Relaxed point defects in WMo2C3 (P63/mmc)

Each is one defect in a periodic cell, named by the atoms that it adds and removes. Nearby atoms may have rearranged, and its site needn't be the most stable one. Unless it was free, the lattice is the bulk crystal's, which may come from another functional.

Cu in place of one W atom (C54CuMo36W17), relaxed in r2SCAN:
108
Lattice="-9.1261 0 0 4.5631 -7.9035 0 0 0 15.8074" pbc="T T T"
C -4.541 -7.878 0.012
C -6.052 -5.263 0.01
C 0.056 -5.285 0.028
C -1.507 -2.578 0.027
C -3.096 -5.301 0.11
C -7.586 -2.624 0.064
Mo -1.526 -6.159 1.132
Mo -3.056 -3.512 1.132
Mo -0.014 -3.52 1.118
Mo -4.557 -0.875 1.137
Mo 1.639 -6.205 1.225
Mo -6.016 -3.545 1.169
Mo -7.598 -0.805 1.168
Mo -1.513 -0.747 1.224
Mo -4.72 -6.237 1.42
C -2.953 -7.08 2.556
C 0.002 -7.046 2.624
C -1.523 -4.392 2.616
C 1.528 -4.409 2.644
C -4.566 -4.286 2.556
C -6.068 -1.747 2.63
C -3.059 -1.745 2.624
C -0.013 -1.741 2.643
C 2.935 -7.087 2.686
W -1.504 -6.153 3.938
W -3.038 -3.495 3.938
W -0.004 -3.514 3.945
W 1.473 -6.154 3.989
W -6.099 -3.487 3.954
W -7.591 -0.904 3.953
W -4.571 -0.883 3.967
W -1.551 -0.916 3.989
Cu -4.532 -6.131 4.059
C -2.965 -7.077 5.311
C -0.023 -7.037 5.277
C -1.542 -4.403 5.253
C 1.524 -4.391 5.272
C -4.57 -4.298 5.312
C -6.088 -1.758 5.275
C -3.063 -1.771 5.277
C 0.001 -1.753 5.271
C 2.932 -7.089 5.371
Mo -1.612 -6.187 6.734
Mo -4.56 -6.146 6.679
Mo -6.023 -3.555 6.747
Mo -3.121 -3.57 6.734
Mo 0.002 -3.512 6.749
Mo -7.611 -0.801 6.746
Mo 1.567 -6.171 6.773
Mo -4.571 -0.883 6.802
Mo -1.519 -0.826 6.772
C -0.02 -5.289 7.816
C -7.585 -2.622 7.812
C -1.548 -2.641 7.815
C 3.004 -5.251 7.948
C -4.562 -2.628 7.945
C -6.078 -0.003 7.946
C -3.056 -0.008 7.947
C -0.004 -0.043 7.949
C -3.002 -5.246 7.957
Mo -3.074 -7.009 9.006
Mo -0.004 -6.968 9.036
Mo 3.066 -7.012 9.011
Mo -4.565 -4.426 9.006
Mo -6.13 -1.783 9.031
Mo -2.995 -1.788 9.036
Mo -1.384 -4.312 9.091
Mo 1.393 -4.319 9.084
Mo -0.002 -1.904 9.085
C -4.561 -6.146 10.477
C -1.502 -6.13 10.524
C 1.51 -6.13 10.52
C -6.1 -3.506 10.516
C -3.017 -3.505 10.524
C -7.607 -0.895 10.516
C -1.512 -0.896 10.52
C 0 -3.512 10.563
C -4.556 -0.874 10.552
W -3.024 -7.028 11.801
W 3.041 -7.026 11.809
W -4.557 -4.374 11.801
W 0.007 -7.02 11.864
W -1.522 -4.392 11.872
W 1.534 -4.394 11.867
W -6.076 -1.752 11.858
W -3.034 -1.753 11.864
W 0.004 -1.744 11.867
C -4.541 -6.135 13.09
C -1.526 -6.141 13.181
C 1.548 -6.139 13.168
C -6.068 -3.522 13.173
C -3.039 -3.52 13.181
C 0.008 -3.508 13.208
C -7.605 -0.86 13.172
C -4.559 -0.876 13.181
C -1.5 -0.859 13.169
Mo -3.152 -6.898 14.568
Mo 3.236 -6.914 14.587
Mo -4.506 -4.551 14.567
Mo 1.53 -4.343 14.65
Mo 0.045 -1.772 14.649
Mo 0.023 -7.018 14.704
Mo -1.54 -4.402 14.671
Mo -6.101 -1.767 14.695
Mo -3.025 -1.74 14.705
C -1.561 -7.87 15.724
C 1.588 -7.864 15.732
C -4.555 -2.687 15.724

Cu in place of one Mo atom (C54CuMo35W18), relaxed in r2SCAN:
108
Lattice="-9.1261 0 0 4.5631 -7.9035 0 0 0 15.8074" pbc="T T T"
C -4.563 -7.76 0.084
C -5.96 -5.341 0.084
C -3.166 -5.341 0.084
Mo -1.568 -6.128 1.119
Mo 1.568 -6.128 1.119
Mo -6.077 -3.563 1.119
Mo -3.049 -3.563 1.119
Mo 0 -3.513 1.112
Mo -4.563 -0.878 1.106
Mo -7.645 -0.847 1.119
Mo -1.481 -0.847 1.119
Cu -4.563 -6.147 1.491
C -3.008 -7.045 2.65
C 0 -7.034 2.605
C 3.008 -7.045 2.65
C -4.563 -4.352 2.65
C -1.523 -4.392 2.612
C 1.523 -4.392 2.612
C -6.077 -1.752 2.605
C -3.049 -1.752 2.605
C 0 -1.754 2.612
W -1.515 -6.157 3.937
W 1.515 -6.157 3.937
W -6.079 -3.502 3.937
W -3.047 -3.502 3.937
W 0 -3.513 3.919
W -7.594 -0.879 3.937
W -4.563 -0.878 3.932
W -1.532 -0.879 3.937
W -4.563 -6.147 3.995
C -3.036 -7.029 5.27
C 0 -7.017 5.264
C 3.036 -7.029 5.27
C -4.563 -4.384 5.27
C -1.515 -4.387 5.28
C 1.515 -4.387 5.28
C -6.092 -1.761 5.264
C -3.034 -1.761 5.264
C 0 -1.763 5.28
Mo -1.499 -6.094 6.75
Mo 1.499 -6.094 6.75
Mo -6.142 -3.52 6.75
Mo -2.984 -3.52 6.75
Mo 0 -3.513 6.738
Mo -7.64 -0.924 6.75
Mo -4.563 -0.878 6.74
Mo -1.486 -0.924 6.75
Mo -4.563 -6.147 6.804
C -1.536 -7.895 7.815
C 1.536 -7.895 7.815
C -4.563 -2.651 7.815
C -4.563 -7.901 7.919
C -6.082 -5.27 7.919
C -3.044 -5.27 7.919
C 0 -5.304 7.97
C -7.574 -2.617 7.97
C -1.552 -2.617 7.97
Mo -3.001 -7.049 9.021
Mo 3.001 -7.049 9.021
Mo -1.506 -4.382 9.022
Mo 1.506 -4.382 9.022
Mo -4.563 -4.343 9.021
Mo 0 -1.774 9.022
Mo 0 -7.153 9.081
Mo -5.974 -1.693 9.081
Mo -3.152 -1.693 9.081
C -1.509 -6.162 10.522
C 1.509 -6.162 10.522
C -4.563 -6.147 10.533
C -6.077 -3.494 10.522
C -3.049 -3.494 10.522
C 0 -3.513 10.526
C -7.586 -0.881 10.522
C -1.54 -0.881 10.522
C -4.563 -0.878 10.563
W -3.038 -7.028 11.836
W 3.038 -7.028 11.836
W -4.563 -4.386 11.836
W -1.515 -4.387 11.849
W 1.515 -4.387 11.849
W 0 -1.763 11.849
W 0 -7.018 11.88
W -6.091 -1.76 11.88
W -3.035 -1.76 11.88
C -4.563 -6.147 13.174
C -1.528 -6.137 13.181
C 1.528 -6.137 13.181
C -6.09 -3.524 13.181
C -3.036 -3.524 13.181
C 0 -3.513 13.179
C -7.617 -0.878 13.181
C -4.563 -0.878 13.2
C -1.509 -0.878 13.181
Mo -3.099 -6.993 14.644
Mo 3.099 -6.993 14.644
Mo -4.563 -4.456 14.644
Mo 0 -7.025 14.689
Mo -1.58 -4.425 14.669
Mo 1.58 -4.425 14.669
Mo -6.085 -1.757 14.689
Mo -3.041 -1.757 14.689
Mo 0 -1.689 14.669
C -1.557 -7.883 15.798
C 1.557 -7.883 15.798
C 0 -5.267 15.789
C -4.563 -2.676 15.798
C -1.52 -2.635 15.789
C 1.52 -2.635 15.789

Cu in place of one C atom (C53CuMo36W18), relaxed in r2SCAN:
108
Lattice="-9.1261 0 0 4.5631 -7.9035 0 0 0 15.8074" pbc="T T T"
C 0 -5.285 0.072
C -7.589 -2.623 0.072
C -1.534 -2.624 0.076
Mo -4.556 -6.149 1.15
Mo -1.565 -6.146 1.142
Mo 1.562 -6.146 1.136
Mo -6.063 -3.544 1.136
Mo -3.062 -3.549 1.142
Mo 0.003 -3.512 1.149
Mo -4.559 -0.877 1.126
Mo -7.626 -0.837 1.142
Mo -1.498 -0.838 1.142
C -3.046 -7.02 2.618
C -0.001 -7.026 2.621
C 3.051 -7.022 2.617
C -4.559 -4.396 2.617
C -1.528 -4.392 2.625
C 1.528 -4.392 2.617
C -6.082 -1.751 2.621
C -3.042 -1.753 2.624
C 0 -1.746 2.626
W -1.52 -6.144 3.94
W 1.522 -6.145 3.931
W -6.083 -3.51 3.93
W -3.04 -3.51 3.943
W -0.002 -3.508 3.933
W -7.605 -0.877 3.94
W -4.565 -0.875 3.932
W -1.52 -0.877 3.943
W -4.562 -6.145 3.97
C -3.037 -7.025 5.263
C 0.003 -6.999 5.255
C 3.036 -7.022 5.263
C -4.567 -4.382 5.264
C -1.515 -4.383 5.281
C 1.521 -4.388 5.259
C -6.103 -1.768 5.255
C -3.027 -1.762 5.261
C -0.001 -1.762 5.28
Mo -1.484 -6.078 6.74
Mo 1.493 -6.04 6.726
Mo -6.19 -3.537 6.725
Mo -2.984 -3.499 6.748
Mo 0.042 -3.533 6.744
Mo -7.643 -0.942 6.74
Mo -4.549 -0.885 6.697
Mo -1.502 -0.931 6.748
Mo -4.563 -6.145 6.788
C 1.501 -7.891 7.767
C -4.582 -2.621 7.767
C -6.064 -0.009 7.762
C -4.563 -7.882 7.936
C -6.06 -5.28 7.95
C -3.058 -5.276 7.938
C -0.001 -5.304 7.992
C -7.573 -2.612 7.994
C -1.521 -2.631 7.954
Mo -2.909 -7.099 8.983
Mo 2.915 -7.099 8.987
Mo -1.526 -4.39 9.035
Mo 1.525 -4.391 9.041
Mo -4.561 -4.24 8.988
Mo -0.001 -1.747 9.035
Mo -0.003 -7.17 9.107
Mo -5.959 -1.679 9.107
Mo -3.135 -1.701 9.096
Cu -4.559 -6.147 10.419
C -1.499 -6.182 10.539
C 1.506 -6.182 10.537
C -6.06 -3.478 10.537
C -3.055 -3.479 10.534
C 0.005 -3.513 10.526
C -7.562 -0.877 10.538
C -1.554 -0.88 10.533
C -4.556 -0.879 10.572
W -1.521 -4.394 11.847
W 1.53 -4.394 11.849
W 0.005 -1.751 11.848
W -2.939 -7.082 11.935
W 2.946 -7.083 11.935
W 0.005 -7.025 11.902
W -4.559 -4.275 11.934
W -6.08 -1.757 11.902
W -3.036 -1.757 11.899
C -4.56 -6.146 13.119
C -1.494 -6.133 13.214
C 1.501 -6.133 13.214
C -6.104 -3.499 13.214
C -3.014 -3.499 13.213
C 0.005 -3.512 13.153
C -7.602 -0.906 13.214
C -4.559 -0.878 13.226
C -1.517 -0.906 13.212
Mo -1.42 -4.331 14.65
Mo 0.001 -1.87 14.65
Mo -3.06 -7.012 14.701
Mo 0.001 -6.996 14.705
Mo 3.066 -7.011 14.702
Mo -4.561 -4.414 14.702
Mo 1.431 -4.336 14.651
Mo -6.106 -1.767 14.705
Mo -3.012 -1.771 14.704
C -3.008 -5.248 15.748
C 0.001 -0.036 15.748
C -1.529 -7.896 15.806
C 1.533 -7.898 15.801
C 3.016 -5.251 15.756
C -4.56 -2.644 15.802
